Relaxed structures: CdRh on amorphous SiO2

The learned potential PET-MAD made the oxide and the electrode by melting and quenching. DFT then relaxed the atoms toward forces of 0.1 eV/Å.

A periodic stack of oxide and electrode (Cd35O68Rh34Si34), relaxed in r2SCAN:
171
Lattice="10.5 0 0 0 10.5 0 0 0 26.5953" pbc="T T T"
O 5.215 0.055 0.008
O 1.856 3.771 0.112
Si 5.452 1.654 0.164
Si 2.305 7.88 0.271
O 6.584 8.268 0.315
O 1.825 6.332 0.421
O 4.036 2.355 0.452
Si 5.114 9.008 0.476
O 9.071 9.392 0.475
O 8.36 3.75 0.693
Si 2.837 3.129 1.202
Si 7.971 8.46 1.181
O 6.523 1.941 1.334
O 1.914 8.857 1.507
O 8.76 7.113 1.7
Si 7.876 2.662 1.86
O 1.876 2.138 2.03
O 4.773 9.144 2.042
O 8.979 1.511 2.23
O 3.476 4.209 2.24
O 7.445 9.182 2.518
Si 1.656 9.427 3.03
O 0.081 9.934 3.013
Si 5.94 9.303 3.109
Si 9.064 6.742 3.248
O 7.487 3.351 3.289
Si 9.661 0.71 3.499
O 2.439 0.252 3.606
Si 1.82 1.776 3.611
O 10.247 5.655 3.713
O 5.925 0.25 3.793
Si 3.604 4.195 3.863
O 2.241 8.2 3.936
O 7.684 6.273 3.966
O 0.281 1.723 4.142
O 5.688 8.091 4.115
O 5.096 3.793 4.31
O 9.721 7.857 4.303
O 2.626 2.972 4.386
O 3.281 5.694 4.41
O 8.495 0.321 4.598
Si 6.608 3.372 4.665
Si 2.794 7.127 5.024
Si 6.92 0.421 5.073
Si 10.404 6.579 5.125
O 6.649 1.961 5.495
Si 7.674 5.982 5.582
O 7.196 4.449 5.726
Si 5.625 8.172 5.717
O 1.369 6.725 5.793
O 4.019 7.771 5.949
O 6.34 9.671 6.048
O 9.213 6.117 6.157
O 6.615 7.008 6.296
Cd 3.945 1.901 7.556
Cd 9.793 0.37 7.763
Cd 1.203 2.774 7.819
Rh 2.019 0.212 8.091
Cd 0.692 8.434 8.356
Cd 8.722 2.943 8.457
Cd 6.806 0.265 8.61
Cd 5.68 3.75 8.74
Cd 2.402 5.796 9.021
Cd 3.66 8.785 8.972
Cd 6.296 6.606 9.401
Rh 4.467 0.781 9.93
Rh 2.997 3.295 9.939
Cd 8.618 8.914 9.906
Cd 9.914 6.287 9.993
Rh 0.281 3.78 10.065
Rh 7.815 4.507 10.398
Cd 1.444 0.875 10.551
Rh 5.909 8.998 10.581
Rh 1.501 8.009 10.932
Cd 6.687 2.102 11.034
Rh 3.994 7.143 11.125
Cd 5.072 4.618 11.386
Rh 1.892 5.517 11.642
Rh 3.43 9.651 11.813
Rh 10.288 9.601 12.033
Rh 3.729 1.954 12.091
Cd 7.586 6.742 12.116
Cd 9.319 1.754 12.239
Rh 1.371 3.055 12.289
Rh 9.726 4.522 12.33
Rh 5.602 0.246 12.528
Rh 7.832 9.491 12.476
Rh 10.293 6.996 12.723
Rh 7.29 3.961 12.989
Rh 5.419 8.268 13.055
Rh 3.445 4.176 13.416
Cd 1.513 0.673 13.454
Rh 3.35 6.686 13.594
Rh 1.661 8.494 13.613
Rh 5.435 2.417 13.911
Rh 5.689 5.743 13.946
Rh 1.175 5.337 14.213
Rh 0.1 2.883 14.644
Cd 9.454 10.276 14.648
Cd 3.944 10.049 14.691
Rh 8.043 2.292 14.794
Cd 8.893 5.308 14.772
Rh 6.727 10.483 14.778
Cd 7.549 7.867 14.987
Cd 2.794 2.378 15.287
Rh 10.292 7.634 15.327
Rh 4.867 7.651 15.611
Rh 3.721 5.129 15.834
Rh 1.416 9.918 15.883
Cd 6.323 4.036 16.009
Cd 2.264 7.358 16.319
Rh 5.182 1.464 16.398
Cd 1.168 4.444 16.82
Rh 9.025 3.578 16.881
Cd 0.217 1.498 17.149
Cd 5.957 9.433 17.293
Cd 7.678 1.286 17.482
Cd 9.405 6.28 17.516
Cd 9.859 9.181 17.547
Cd 3.116 0.331 17.706
Cd 5.329 6.323 17.817
Cd 3.983 3.386 17.872
Cd 7.484 4.503 18.806
O 3.361 10.095 20.53
O 3.357 2.465 20.744
O 7.887 0.806 20.806
O 4.64 4.931 20.753
O 5.022 7.687 20.862
O 9.993 9.486 20.966
Si 2.981 1 21.347
O 5.844 2.659 21.288
Si 4.557 9.218 21.268
O 5.65 10.432 21.331
O 1.378 0.939 21.483
Si 4.436 3.467 21.471
Si 6.555 1.259 21.636
Si 4.952 6.251 21.694
Si 8.646 10.147 21.657
Si 0.416 10.302 22.081
O 7.583 9.101 22.322
O 6.263 5.783 22.611
O 3.686 6.318 22.721
O 9.58 0.431 22.79
O 3.756 0.993 22.802
O 3.996 8.946 22.769
O 3.919 3.769 22.995
O 1.216 9.388 23.137
O 7.121 1.49 23.151
Si 4.159 10.216 23.753
Si 3.63 5.145 23.85
Si 6.994 9.003 23.854
O 5.745 10.055 24.166
Si 6.344 6.006 24.269
O 6.334 7.614 24.268
Si 7.475 1.997 24.642
O 8.471 3.274 24.639
O 2.209 5.205 24.617
O 8.377 9.14 24.667
Si 1.475 9.641 24.719
O 4.932 5.389 24.829
O 2.982 10.27 24.88
O 7.583 5.52 25.228
O 0.224 10.486 25.322
O 6.05 2.277 25.379
O 1.485 8.26 25.52
O 8.262 0.973 25.621
Si 9.167 10.15 25.647
Si 8.683 4.407 25.792
O 10.216 5.015 25.789
Si 1.349 5.122 26.014
O 3.902 8.091 26.503

A periodic stack of oxide and electrode (Cd35O68Rh34Si34), relaxed in r2SCAN:
171
Lattice="10.5 0 0 0 10.5 0 0 0 27.2978" pbc="T T T"
O 1.205 6.577 0.018
O 3.395 0.701 0.18
O 2.439 4.268 0.673
O 5.044 9.255 0.927
O 9.803 8.235 1.11
Si 6.431 8.449 1.054
Si 0.286 6.965 1.306
O 7.588 9.517 1.396
Si 4.01 10.392 1.412
O 9.948 5.59 1.545
O 9.804 0.277 1.983
O 1.436 2.024 1.955
Si 9.054 9.343 2.047
O 2.752 9.58 2.041
Si 2.19 3.483 2.093
O 6.28 7.301 2.225
O 4.748 1.003 2.342
O 9.634 2.99 2.456
Si 10.496 1.596 2.627
O 1.197 7.445 2.575
Si 10.122 4.519 2.754
O 3.561 3.24 2.907
O 3.724 7.242 2.926
O 1.226 4.403 3.025
Si 2.489 8.304 3.001
Si 5.211 7.631 3.393
Si 4.314 1.964 3.563
O 8.824 8.773 3.561
O 5.329 9.27 3.692
O 9.378 5.263 3.949
O 0.238 1.137 4.178
O 5.543 2.6 4.438
O 3.395 1.064 4.542
O 2.385 8.961 4.481
O 8.255 2.597 4.689
O 5.482 7.311 4.989
O 7.015 4.879 5.052
Si 6.809 3.246 5.158
Si 8.594 8.674 5.168
Si 8.546 5.485 5.295
Si 5.597 8.953 5.294
Si 2.963 10.222 5.349
O 8.626 7.087 5.627
Si 0.13 0.519 5.678
O 7.138 9.273 5.679
O 9.73 9.659 5.794
O 4.357 9.669 6.084
O 1.648 0.198 6.202
Si 8.831 2.839 6.234
O 9.25 4.434 6.38
O 9.935 1.721 6.58
O 7.215 2.855 6.766
Cd 1.694 6.701 8.124
Cd 4.172 5.201 8.271
Cd 2.15 2.043 8.503
Cd 7.295 4.342 8.918
Cd 5.516 0.549 8.983
Cd 8.418 0.029 9.189
Cd 4.756 8.238 9.546
Rh 1.877 4.413 9.622
Rh 0.448 0.287 9.9
Rh 3.026 10.411 9.859
Cd 7.734 7.35 10.003
Rh 1.565 8.339 10.195
Cd 10.136 2.877 10.491
Cd 4.273 3.382 10.497
Rh 5.692 5.731 10.462
Cd 10.399 6.089 10.456
Cd 3.165 6.346 11.032
Rh 6.746 9.738 11.07
Cd 6.916 2.325 11.185
Rh 9.659 8.815 11.153
Rh 2.124 1.943 11.307
Rh 8.316 4.669 11.364
Rh 4.611 0.918 11.598
Rh 8.937 0.644 12.008
Rh 1.198 10.116 12.184
Cd 3.516 8.934 12.306
Cd 2.027 4.396 12.572
Cd 5.991 7.672 12.577
Rh 1.066 7.168 12.757
Cd 8.673 6.938 12.88
Cd 6.142 4.836 13.158
Cd 0.359 1.981 13.398
Cd 4.219 2.804 13.512
Rh 8.247 3.011 13.486
Cd 6.294 0.491 13.572
Rh 10.124 4.783 13.602
Rh 3.796 6.488 13.696
Cd 10.016 9.375 13.977
Cd 2.834 0.55 14.256
Rh 4.758 8.939 14.78
Rh 8.53 0.895 14.929
Rh 2.032 8.499 14.857
Rh 8.125 5.198 15.126
Rh 1.724 5.824 15.061
Cd 7.526 8.867 15.087
Rh 1.973 3.271 15.2
Rh 10.043 7.004 15.23
Rh 6.081 6.681 15.274
Rh 9.734 3.084 15.639
Rh 4.417 4.562 15.571
Rh 0.645 0.596 15.884
Cd 6.745 3.012 15.914
Rh 3.684 7.064 16.282
Rh 6.226 0.347 16.441
Cd 4.024 2.079 16.696
Rh 9.645 9.128 16.781
Rh 3.428 9.919 16.77
Rh 8.058 6.995 17.045
Rh 1.18 7.353 17.206
Rh 5.686 8.367 17.263
Cd 10.029 5.155 17.362
Cd 8.803 1.185 17.566
Cd 2.585 4.942 17.647
Cd 1.116 2.492 17.651
Cd 5.788 5.593 17.768
Cd 1.195 9.884 18.306
Cd 7.784 9.206 18.703
Cd 3.369 7.956 18.828
Cd 5.062 0.028 18.866
O 10.421 3.559 20.087
O 2.213 2.543 20.973
O 5.81 6.059 21.012
O 4.674 1.28 21.088
Si 0.613 2.534 21.207
O 8.301 4.69 21.214
O 0.091 1.001 21.278
Si 9.91 4.568 21.313
O 10.335 8.744 21.294
Si 3.667 2.519 21.63
O 4.402 3.931 21.61
O 10.493 6.064 21.601
Si 7.277 5.832 21.751
O 8.149 7.19 21.857
Si 9.757 7.431 22.075
Si 10.471 10.14 22.15
Si 5.05 5.257 22.262
O 0.091 3.534 22.415
Si 4.646 0.624 22.618
O 3.911 9.689 22.725
O 9.088 10.145 23.034
O 3.616 1.832 23.121
O 6.497 5.163 23.066
O 1.287 10.005 23.095
O 3.917 5.903 23.194
O 6.031 0.696 23.438
O 9.907 7.794 23.684
Si 2.65 9.454 23.759
O 2.558 7.892 24.158
Si 8.966 9.024 24.236
O 10.212 1.952 24.537
O 7.528 8.319 24.474
Si 3.614 6.725 24.564
O 5.01 7.431 25.008
Si 6.154 0.835 25.07
O 3.015 10.288 25.083
O 7.63 1.406 25.455
Si 6.276 8.299 25.503
O 9.391 9.954 25.522
Si 9.235 1.096 25.582
O 4.869 1.691 25.586
O 2.158 2.161 25.747
O 2.986 5.714 25.681
O 5.92 9.865 25.694
Si 0.606 2.608 25.787
Si 3.367 1.112 25.939
O 0.722 4.224 26.007
Si 1.845 5.187 26.737
O 10.065 1.808 26.843
O 6.725 7.714 26.944

A periodic stack of oxide and electrode (Cd35O68Rh34Si34), relaxed in r2SCAN:
171
Lattice="10.5 0 0 0 10.5 0 0 0 27.4806" pbc="T T T"
Si 3.135 5.452 0.096
Si 1.683 9.651 0.244
O 0.843 2.213 0.312
Si 0.464 6.733 0.59
O 1.127 8.194 0.584
O 1.623 5.599 0.68
O 4.019 4.591 1.169
O 6.515 8.463 1.156
Si 4.104 2.955 1.272
O 1.698 0.078 1.567
Si 1.391 1.664 1.755
O 9.881 6.746 1.773
O 5.414 2.316 1.958
O 2.777 2.44 2.059
O 7.207 0.33 2.315
Si 6.954 9.215 2.515
O 0.261 1.847 2.905
Si 6.431 1.604 2.987
O 8.343 8.528 3.077
Si 9.489 7.361 3.21
O 5.602 9.076 3.429
O 7.374 2.787 3.591
O 8.875 6.116 4.032
O 0.411 7.737 3.963
O 4.567 4.153 4.239
O 3.262 0.059 4.337
O 5.686 0.951 4.287
Si 0.046 2.329 4.445
O 0.026 3.953 4.396
O 2.329 5.747 4.509
Si 4.817 10.076 4.451
Si 3.836 5.408 5.039
Si 9.636 5.139 5.072
Si 1.314 6.919 5.078
O 9.097 1.955 5.224
Si 7.759 2.989 5.167
O 4.548 6.843 5.217
O 1.259 1.686 5.276
Si 2.654 0.909 5.653
Si 4.749 3.301 5.681
O 8.389 4.369 5.767
O 3.805 2.047 5.911
O 0.172 6.071 5.925
O 2.275 7.93 5.898
O 4.837 9.288 5.894
O 6.327 2.941 5.972
Si 3.913 7.937 6.326
O 4.058 4.583 6.487
O 2.522 0.013 6.933
Cd 9.225 1.414 7.848
Cd 6.454 9.619 7.789
Cd 1.012 9.912 8.271
Cd 4.389 6.838 8.583
Rh 8.942 9.23 8.615
Cd 6.955 3.548 8.915
Cd 7.322 7.113 9.134
Cd 4.598 0.993 9.237
Rh 7.237 0.978 9.517
Cd 10.188 6.92 9.625
Cd 2.974 4.542 9.864
Rh 10.098 0.581 10.281
Cd 2.108 1.59 10.334
Cd 10.496 3.508 10.268
Rh 5.622 5.382 10.386
Rh 8.316 5.094 10.683
Rh 7.939 9.484 10.936
Cd 1.462 8.897 11.052
Rh 1.47 6.083 11.54
Cd 4.829 2.843 11.645
Cd 5.372 7.991 11.575
Rh 5.837 0.259 11.734
Cd 8.197 1.944 11.965
Rh 3.989 5.567 12.311
Cd 8.376 7.216 12.395
Rh 2.181 3.549 12.512
Rh 9.829 9.911 12.566
Rh 0.411 1.755 12.675
Cd 3.256 0.32 12.767
Cd 9.995 4.689 12.88
Cd 6.754 4.857 12.899
Rh 2.955 7.923 13.151
Rh 0.317 7.699 13.349
Rh 7.536 9.741 13.457
Rh 1.887 5.674 14.075
Rh 5.135 9.12 14.117
Cd 5.907 1.38 14.241
Rh 1.165 10.022 14.285
Rh 5.003 6.516 14.378
Cd 4.242 3.786 14.601
Cd 9.292 0.998 14.899
Rh 7.189 7.685 14.851
Cd 1.641 2.329 15.088
Rh 9.454 6.321 15.147
Rh 9.576 3.607 15.264
Rh 9.407 8.879 15.537
Cd 6.98 4.9 15.711
Rh 1.36 7.765 15.713
Cd 3.449 10.194 15.798
Rh 3.329 6.139 16.125
Rh 0.939 5.12 16.428
Cd 7.023 10.057 16.53
Rh 5.192 7.936 16.556
Rh 5.18 1.936 16.745
Rh 3.117 3.719 17.102
Cd 7.789 2.486 17.208
Cd 0.702 10.152 17.216
Rh 7.656 7.146 17.263
Rh 9.091 4.932 17.48
Rh 2.692 1.367 17.718
Cd 0.349 2.762 17.751
Rh 5.18 5.207 17.759
Rh 2.877 8.276 17.781
Cd 10.323 7.37 17.919
Cd 4.681 10.251 18.518
Cd 2.459 5.765 18.727
Cd 4.706 2.926 19.185
Cd 5.201 7.465 19.208
Cd 7.303 5.278 19.384
O 8.199 1.471 20.3
O 0.068 2.72 20.589
O 0.214 0.031 20.805
Si 9.753 1.344 20.929
O 0.685 7.823 21.07
O 1.277 5.11 21.245
O 6.616 0.027 21.814
Si 7.556 1.358 21.849
Si 0.473 3.76 21.756
Si 0.477 9.271 21.823
Si 1.28 6.591 21.969
O 9.105 1.358 22.442
O 2.775 7.019 22.444
O 9.668 4.313 22.579
O 4.539 8.977 22.742
O 9.601 9.157 22.661
O 6.737 2.403 22.814
O 1.327 2.87 22.822
O 1.83 9.428 22.759
Si 5.893 9.789 23.087
Si 3.073 8.435 23.209
O 0.338 6.501 23.288
O 7.089 8.817 23.641
Si 10.039 5.221 23.887
Si 8.659 9.195 23.956
O 5.466 0.5 24.096
Si 6.052 2.022 24.261
Si 1.163 2.91 24.441
O 8.627 0.144 24.647
O 4.969 3.129 24.697
O 8.739 5.67 24.726
O 0.613 4.399 24.788
O 3.103 8.172 24.814
O 9.3 8.202 25.032
O 0.119 1.913 25.14
O 2.555 2.453 25.079
O 7.043 1.949 25.539
Si 3.786 3.175 25.804
Si 8.894 6.87 25.821
Si 7.963 0.71 26.005
O 5.359 8.436 26.131
O 3.296 4.673 26.158
Si 3.783 8.24 26.29
Si 0.091 1.341 26.646
O 0.726 10.352 26.626
O 10.137 6.438 26.729
O 7.565 7.202 26.652
O 7.269 9.964 26.724
Si 6.682 8.508 27.039
O 9.037 1.278 27.056
O 3.163 9.494 27.1
O 4.14 2.428 27.199
O 3.629 6.94 27.236

A periodic stack of oxide and electrode (Cd35O68Rh34Si34), relaxed in r2SCAN:
171
Lattice="10.5 0 0 0 10.5 0 0 0 26.7508" pbc="T T T"
O 7.057 5.399 -0.001
O 0.949 3.102 0.514
Si 5.554 5.746 0.489
O 9.661 5.09 0.578
O 3.548 2.546 0.821
O 9.023 9.13 0.772
O 8.053 3.094 0.891
O 1.697 5.541 1.162
Si 0.487 4.466 1.252
O 5.487 7.135 1.329
Si 4.42 8.351 1.426
O 5.09 4.564 1.472
O 5.886 2.061 1.84
O 2.963 7.773 1.812
Si 4.625 3.083 1.878
O 0.326 7.576 2.06
Si 9.972 8.941 2.062
O 0.55 10.148 2.109
Si 7.369 2.55 2.243
Si 1.748 6.806 2.185
O 4.839 9.41 2.565
O 0.224 4.214 2.841
O 8.316 1.395 2.893
O 2.002 1.633 3.029
Si 1.178 0.308 3.433
O 4.038 3.171 3.382
O 7.173 3.705 3.393
O 9.001 9.057 3.359
O 8.367 6.509 3.614
O 1.866 6.123 3.663
Si 0.981 4.838 4.15
Si 5.356 9.55 4.093
Si 2.823 2.463 4.169
Si 8.093 8.03 4.202
O 6.564 8.477 4.302
O 2.002 9.789 4.346
O 5.906 0.543 4.371
O 10.488 0.8 4.406
Si 9.015 1.353 4.363
O 1.898 3.667 4.808
O 9.051 2.869 4.943
Si 7.597 3.591 4.955
Si 8.894 6.048 5.119
O 10.371 5.406 5.197
O 4.239 9.304 5.241
O 3.252 1.39 5.295
O 8.188 0.514 5.489
O 7.78 5.009 5.69
O 8.715 7.586 5.691
Si 2.871 10.244 5.72
Si 6.604 0.942 5.801
O 6.585 2.622 5.787
O 6.09 0.325 7.129
Cd 10.222 0.315 7.265
Cd 4.821 9.056 7.629
Cd 2.39 2.484 7.687
Rh 2.225 10.235 7.886
Cd 6.052 3.476 8.034
Cd 0.993 7.967 8.284
Cd 10.293 4.058 8.889
Cd 8.853 6.881 9.176
Cd 5.172 5.993 9.289
Cd 8.375 1.962 9.375
Rh 0.566 1.527 9.487
Cd 4.14 0.662 9.586
Rh 3.941 3.437 9.56
Cd 2.273 5.745 9.716
Rh 3.355 8.423 9.697
Rh 7.652 4.585 9.915
Cd 9.486 9.768 10.133
Cd 6.098 8.578 10.424
Rh 0.71 7.777 11.028
Rh 1.75 10.233 11.035
Rh 1.592 3.458 11.099
Rh 10.101 5.399 11.172
Cd 6.148 2.619 11.251
Rh 3.533 1.943 11.831
Rh 4.075 4.587 11.781
Rh 4.041 7.256 11.782
Rh 8.423 7.704 11.751
Rh 6.311 5.916 11.878
Cd 10.018 1.75 12.061
Rh 4.08 9.922 12.202
Cd 7.451 10.299 12.318
Rh 8.225 4.235 12.448
Rh 1.933 5.856 12.493
Rh 10.327 9.511 12.834
Rh 2.172 8.367 13.195
Rh 0.209 4.093 13.323
Rh 6.061 8.19 13.261
Rh 10.211 6.828 13.463
Rh 7.59 2.052 13.616
Rh 2.794 3.647 13.732
Rh 5.769 4.006 13.67
Cd 1.984 0.814 13.802
Rh 5.067 1.37 13.761
Rh 7.645 6.132 14.117
Cd 4.341 6.235 14.325
Rh 8.461 8.578 14.34
Cd 9.615 0.808 14.987
Cd 4.066 9.239 14.999
Cd 1.517 5.718 15.235
Rh 6.66 10.315 15.182
Cd 8.773 3.815 15.358
Rh 0.975 2.953 15.526
Cd 0.71 8.726 15.464
Rh 6.319 2.415 15.833
Rh 6.374 7.721 15.887
Cd 3.747 3.102 16.117
Cd 6.249 5.033 16.393
Cd 8.944 6.664 16.538
Rh 8.765 9.342 16.76
Cd 4.77 0.573 17.175
Cd 1.755 1.15 17.27
Cd 4.335 7.035 17.484
Rh 2.651 9.13 17.473
Cd 7.851 1.195 17.608
Cd 0.215 4.333 17.636
Cd 1.405 6.84 18.194
Cd 6.78 8.803 18.411
Cd 0.178 9.525 18.553
O 5.794 4.331 19.53
Cd 4.133 9.353 19.625
O 3.477 2.583 20.465
O 8.362 3.482 20.464
O 0.69 3.573 20.604
Si 4.596 3.832 20.586
Si 6.955 4.302 20.747
O 3.304 4.87 20.833
Si 2.273 3.58 21.09
Si 9.746 3.009 21.23
O 7.355 5.799 21.247
O 9.938 1.391 21.26
O 0.862 9.582 21.341
O 9.435 7.431 21.4
O 5.79 3.642 21.748
Si 10.467 8.427 22.142
Si 0.094 0.287 22.231
Si 8.199 6.753 22.244
O 2.135 3.289 22.676
O 9.476 3.431 22.754
O 7.352 7.962 22.921
O 9.601 9.645 22.878
O 0.849 7.552 23.176
O 8.821 5.878 23.448
O 0.914 0.943 23.468
O 3.134 5.424 23.707
Si 2.088 4.225 23.982
Si 9.511 4.508 23.951
O 5.658 9.755 24.226
O 0.574 4.731 24.277
O 3.978 7.795 24.335
Si 7.005 8.78 24.274
Si 1.093 7.904 24.753
O 1.813 9.355 24.792
Si 3.445 6.405 24.941
Si 1.172 0.32 24.967
O 8.116 9.623 25.037
O 8.675 3.959 25.211
O 2.66 3.574 25.325
Si 4.942 8.694 25.257
O 6.328 7.793 25.405
O 1.985 6.823 25.539
O 10.162 8.029 25.485
O 10.29 0.187 25.786
O 2.17 1.163 25.87
O 4.46 5.816 26.036
Si 9.379 9.368 25.971
Si 2.322 2.602 26.56
Si 8.324 4.402 26.735
O 4.348 9.079 26.709

A periodic stack of oxide and electrode (Cd35O68Rh34Si34), relaxed in r2SCAN:
171
Lattice="10.5 0 0 0 10.5 0 0 0 27.4171" pbc="T T T"
O 6.012 4.255 0.014
Si 1.011 5.908 0.068
O 1.586 1.608 0.286
Si 0.682 2.975 0.427
O 4.864 7.906 0.538
O 7.593 9.581 0.46
O 1.298 4.436 0.692
O 1.137 9.526 0.775
O 0.526 6.967 1.195
Si 5.937 5.009 1.432
O 7.17 6.136 1.539
O 10.101 2.827 1.629
O 4.443 5.613 1.635
Si 1.23 8.29 1.833
Si 4.237 7.224 1.859
Si 7.78 9.957 1.987
O 2.753 7.81 2.116
O 6.628 0.612 2.199
O 9.278 0.01 2.262
O 6.53 4.246 2.783
O 9.2 4.939 3.028
Si 7.67 5.462 2.972
O 7.551 8.693 2.986
Si 9.924 3.475 3.109
O 5.093 7.555 3.169
O 0.495 8.794 3.201
Si 10.273 10.229 3.53
O 0.977 0.823 3.714
Si 6.058 0.824 3.676
O 0.876 3.449 3.882
O 4.637 1.547 3.96
O 8.95 2.555 3.97
Si 6.444 7.939 3.955
O 7.328 6.499 4.179
O 5.739 9.783 4.22
O 7.152 1.273 4.709
Si 1.122 2.079 4.762
O 9.334 10.424 4.851
Si 8.769 1.481 5.218
Si 4.05 1.413 5.494
O 2.574 2.058 5.499
O 6.001 8.008 5.632
Si 5.468 9.551 5.843
O 10.422 1.968 5.866
O 4.009 10.302 5.95
O 5.168 2.072 6.488
O 8.126 1.837 6.733
Cd 7.745 6.498 6.859
O 6.43 10.281 6.918
Si 6.559 1.437 7.199
Cd 10.032 3.456 7.598
Cd 10.09 8.551 8.057
Rh 9.746 5.935 8.549
Cd 2.02 6.867 8.643
Cd 5.184 7.251 8.701
Rh 7.068 5.26 9.181
Cd 2.262 10.372 9.281
Cd 6.841 2.52 9.447
Cd 4.422 4.441 9.408
Rh 1.318 4.324 9.604
Cd 5.153 0.027 9.762
Cd 0.091 1.696 9.976
Cd 8.019 7.601 10.047
Rh 9.187 4.043 10.26
Rh 3.59 8.425 10.495
Rh 0.126 9.397 10.534
Cd 8.143 10.494 10.666
Cd 3.057 2.53 11.004
Cd 0.154 6.478 11.012
Rh 2.911 5.948 11.108
Rh 5.694 6.32 11.269
Rh 6.774 4.086 11.527
Rh 6.133 8.891 11.612
Cd 1.002 3.934 12.285
Rh 1.706 8.163 12.449
Cd 8.575 2.278 12.595
Cd 9.009 8.342 12.616
Cd 0.875 0.513 12.722
Cd 5.504 2.008 12.741
Rh 8.887 5.114 12.677
Rh 4.349 4.556 12.77
Rh 4.159 7.481 12.885
Cd 3.748 10.161 12.939
Rh 6.784 7.115 13.651
Rh 2.862 2.263 13.777
Cd 6.998 10.279 13.776
Rh 0.501 6.24 13.852
Rh 6.789 4.541 14.06
Rh 0.335 8.907 14.486
Rh 2.372 4.839 14.551
Rh 9.451 0.637 14.739
Cd 10.17 3.369 14.709
Rh 4.59 6.024 14.984
Rh 2.539 7.65 15.003
Rh 7.263 2.209 15.144
Rh 4.824 3.432 15.083
Rh 8.824 5.891 15.078
Rh 8.457 8.482 15.329
Cd 5.191 8.686 15.346
Rh 4.769 0.876 15.352
Cd 2.003 0.256 15.636
Rh 6.684 6.556 16.309
Rh 0.207 7.215 16.375
Cd 2.627 2.975 16.63
Rh 7.406 10.481 16.623
Rh 2.634 5.891 16.936
Rh 10.149 9.738 16.956
Cd 7.784 4.3 17.141
Cd 9.511 1.899 17.15
Cd 0.246 4.692 17.276
Rh 5.029 4.671 17.286
Cd 5.91 2.147 17.594
Cd 2.115 8.572 17.775
Cd 4.906 10 17.867
Cd 8.485 7.679 17.978
Cd 4.76 7.211 18.23
Cd 8.549 10.405 19.1
Cd 3.303 4.583 19.236
O 9.022 4.116 20.123
O 1.039 2.8 20.483
O 0.907 5.491 20.479
Si 0.071 4.088 20.744
O 2.195 0.342 21.398
O 2.175 7.959 21.468
Si 1.297 1.702 21.697
Si 8.44 4.462 21.665
Si 1.604 6.41 21.691
O 8.339 6.073 21.777
O 9.262 8.482 21.8
O 10.299 1.014 21.854
O 7.115 3.755 22.239
O 2.764 5.341 22.166
O 9.922 4.022 22.284
Si 2.054 9.429 22.261
Si 9.732 10.002 22.309
Si 9.333 7.06 22.609
O 0.383 6.588 22.711
O 2.069 2.722 22.801
O 4.565 3.534 23.047
O 0.615 9.503 23.04
O 8.31 10.393 22.951
Si 3.016 4.045 23.166
Si 6.119 3.235 23.44
O 3.11 9.598 23.471
O 6.444 1.649 23.66
Si 7.764 0.826 24.126
O 8.864 6.889 24.144
O 8.983 1.838 24.515
O 2.762 4.783 24.619
O 2.28 7.547 24.734
O 6.444 3.977 24.828
Si 2.731 9.118 24.979
Si 2.989 6.214 25.381
O 7.541 10.38 25.412
O 4.567 6.546 25.563
Si 9.09 6.601 25.722
O 1.685 10.116 25.738
O 4.087 9.136 25.845
O 6.526 8.108 25.943
Si 9.309 2.042 26.086
O 8.034 5.469 26.21
O 0.014 5.998 26.212
Si 7.145 4.119 26.279
O 9.016 8.117 26.322
O 10.479 3.108 26.377
Si 5.006 7.905 26.354
Si 7.721 9.09 26.377
O 9.912 0.63 26.712
O 7.957 2.75 26.67
O 2.473 6.256 26.91
Si 0.97 0.199 27.093
